Relaxed structures: Fm-3m Rb2PtCl6(111) on Fm-3m SrF2(111)

1 cell of Rb2PtCl6(111) on 3 of SrF2(111), with [1-10] along [1-21]; the film is strained by +1.7% and +1.7% in the plane and −0.8% along its normal. The learned potential PET-MAD placed the film on the substrate, for up to three pairs of terminations. DFT then relaxed up to 6 Å on each side of the interface, with the rest of the substrate held and the rest of the film rigid, and the same atoms of each slab alone.

The interface (24 Cl, 36 F, 4 Pt, 8 Rb and 18 Sr atoms), relaxed in r2SCAN+rVV10:
90
Lattice="0 7.0715 0 -6.1241 -3.5358 0 0 0 53.76" pbc="T T F"
F -6.12 -3.534 6.69
F -4.078 0.002 6.69
F -2.037 3.538 6.69
Sr -6.122 1.178 7.505
Sr -2.039 1.178 7.505
Sr -4.081 4.714 7.505
F -6.12 -1.179 8.344
F -4.079 2.357 8.344
F -2.038 5.893 8.344
F -4.081 -2.356 9.982
F -6.123 1.18 9.982
F -2.04 1.18 9.982
Sr -2.043 -1.178 10.822
Sr -4.085 2.357 10.822
Sr -0.002 2.357 10.822
F -4.083 0 11.658
F 0 0 11.658
F -2.041 3.536 11.658
F -2.041 -1.179 13.325
F -4.083 2.357 13.325
F 0 2.357 13.325
Sr -4.083 0 14.158
Sr 0 0 14.158
Sr -2.041 3.536 14.158
F -4.083 -2.357 14.992
F -2.041 1.179 14.992
F 0 4.714 14.992
F -4.083 0 16.659
F 0 0 16.659
F -2.041 3.536 16.659
Sr -4.083 -2.357 17.492
Sr -2.041 1.179 17.492
Sr 0 4.714 17.492
F -2.041 -1.179 18.325
F -4.083 2.357 18.325
F 0 2.357 18.325
F -4.083 -2.357 19.992
F -2.041 1.179 19.992
F 0 4.714 19.992
Sr -4.086 2.355 20.82
Sr -0.001 2.36 20.82
Sr -2.039 5.891 20.82
F -6.12 -3.523 21.663
F -4.074 -0.012 21.663
F -2.057 3.533 21.662
F -4.109 2.315 23.301
F -0.026 2.397 23.301
F -1.997 5.892 23.301
Sr -6.123 -3.505 24.133
Sr -4.059 -0.02 24.132
Sr -2.074 3.521 24.13
F -4.085 -2.359 24.75
F -2.045 1.177 24.956
F -0.004 4.712 25.047
Cl -6.03 -2.385 27.387
Cl -3.152 -0.686 27.394
Cl -3.121 3.043 27.389
Rb -0.021 4.703 27.676
Pt -4.103 -2.368 28.708
Cl -5.065 -0.745 30.095
Rb -2.063 1.167 30.12
Cl -5.031 3.059 30.092
Cl -2.217 4.722 30.096
Rb -4.106 -2.37 32.968
Cl -1.113 -0.493 33.029
Cl -3.979 1.172 33.027
Cl -1.102 2.819 33.027
Pt -2.066 1.167 34.367
Cl -3.026 -0.49 35.705
Cl -0.151 1.157 35.704
Cl -3.015 2.828 35.706
Rb -0.025 4.701 35.765
Rb -2.064 1.166 38.599
Cl -5.195 -0.493 38.66
Cl -5.185 2.819 38.659
Cl -1.938 4.708 38.659
Pt -0.025 4.703 39.998
Cl -4.234 1.157 41.336
Cl -0.984 3.046 41.336
Cl -0.974 6.364 41.338
Rb -4.108 -2.371 41.397
Rb -0.02 4.704 44.235
Cl -6.009 -2.368 44.314
Cl -3.152 -0.723 44.311
Cl -3.158 3.056 44.314
Pt -4.105 -2.367 45.677
Rb -2.069 1.164 46.873
Cl -5.061 -0.705 47.012
Cl -5.069 3.045 47.011
Cl -2.189 4.7 47.013

The strained slab of Fm-3m Rb2PtCl6(111) alone (24 Cl, 4 Pt and 8 Rb atoms), relaxed in r2SCAN+rVV10:
36
Lattice="0 7.0715 0 -6.1241 -3.5358 0 0 0 33.6" pbc="T T F"
Cl -6.031 -2.37 6.997
Cl -3.154 -0.713 7
Cl -3.157 3.039 6.998
Rb -0.034 4.697 7.115
Pt -4.115 -2.373 8.327
Cl -5.068 -0.722 9.684
Rb -2.077 1.161 9.736
Cl -5.07 3.049 9.683
Cl -2.21 4.697 9.685
Rb -4.12 -2.377 12.586
Cl -1.127 -0.5 12.647
Cl -3.993 1.165 12.645
Cl -1.116 2.812 12.645
Pt -2.08 1.16 13.985
Cl -3.04 -0.497 15.323
Cl -0.165 1.15 15.323
Cl -3.029 2.821 15.324
Rb -0.039 4.693 15.383
Rb -2.078 1.159 18.218
Cl -5.209 -0.5 18.279
Cl -5.199 2.812 18.277
Cl -1.952 4.701 18.277
Pt -0.039 4.696 19.617
Rb -4.122 -2.378 21.015
Cl -4.248 1.15 20.954
Cl -0.998 3.039 20.954
Cl -0.988 6.356 20.956
Cl -6.023 -2.375 23.932
Cl -3.167 -0.731 23.929
Cl -3.171 3.048 23.932
Rb -0.034 4.696 23.853
Pt -4.119 -2.375 25.296
Rb -2.083 1.157 26.491
Cl -5.075 -0.712 26.63
Cl -5.083 3.037 26.63
Cl -2.203 4.693 26.631
